Relaxed surfaces of Nb3SeI3Cl4 (P3m1)

Miller indices refer to the conventional cell with roughly a = 7.3 Å, c = 6.3 Å. A slab's termination, or an adsorbate's site, needn't be the most stable one. Unless it was free, the lattice is the bulk crystal's, which may come from another functional.

A (0001) slab (8 Cl, 6 I, 6 Nb and 2 Se atoms), relaxed in r2SCAN+rVV10 with the first 8 atoms held:
22
Lattice="7.2582 0 0 -3.6291 6.2858 0 0 0 24.6042" pbc="T T F"
Cl 0 4.191 10.486
Cl 1.771 1.023 10.826
Cl 5.487 1.023 10.826
Cl 3.629 4.241 10.826
Se 0 0 13.778
I 3.629 0.037 14.042
I 1.846 3.125 14.042
I 5.412 3.125 14.042
Se 0 0 7.399
I 3.629 0.036 7.658
I 1.846 3.125 7.658
I 5.412 3.125 7.658
Nb 0 1.667 9.278
Nb -2.186 5.452 9.278
Nb 2.186 5.452 9.278
Nb 0 1.666 15.658
Nb -2.186 5.453 15.658
Nb 2.186 5.453 15.658
Cl 0 4.191 16.869
Cl 1.762 1.017 17.214
Cl 5.496 1.017 17.214
Cl 3.629 4.251 17.214

A (0001) slab (12 Cl, 9 I, 9 Nb and 3 Se atoms), relaxed in r2SCAN+rVV10 with the first 11 atoms held:
33
Lattice="7.2582 0 0 -3.6291 6.2858 0 0 0 30.9924" pbc="T T F"
Se 0 0 13.778
I 3.629 0.037 14.042
I 1.846 3.125 14.042
I 5.412 3.125 14.042
Nb 0 1.676 15.665
Nb -2.178 5.448 15.665
Nb 2.178 5.448 15.665
Cl 0 4.191 16.874
Cl 1.771 1.023 17.214
Cl 5.487 1.023 17.214
Cl 3.629 4.241 17.214
Se 0 0 7.361
I 3.629 0.036 7.622
I 1.846 3.125 7.622
I 5.413 3.125 7.622
Nb 0 1.667 9.24
Nb -2.185 5.452 9.24
Nb 2.185 5.452 9.24
Cl 0 4.191 10.458
Cl 1.768 1.021 10.788
Cl 5.49 1.021 10.788
Cl 3.629 4.244 10.788
Se 0 0 20.207
I 3.629 0.035 20.464
I 1.845 3.125 20.464
I 5.413 3.125 20.464
Nb 0 1.667 22.083
Nb -2.185 5.452 22.083
Nb 2.185 5.452 22.083
Cl 0 4.191 23.293
Cl 1.763 1.018 23.638
Cl 5.495 1.018 23.638
Cl 3.629 4.25 23.638
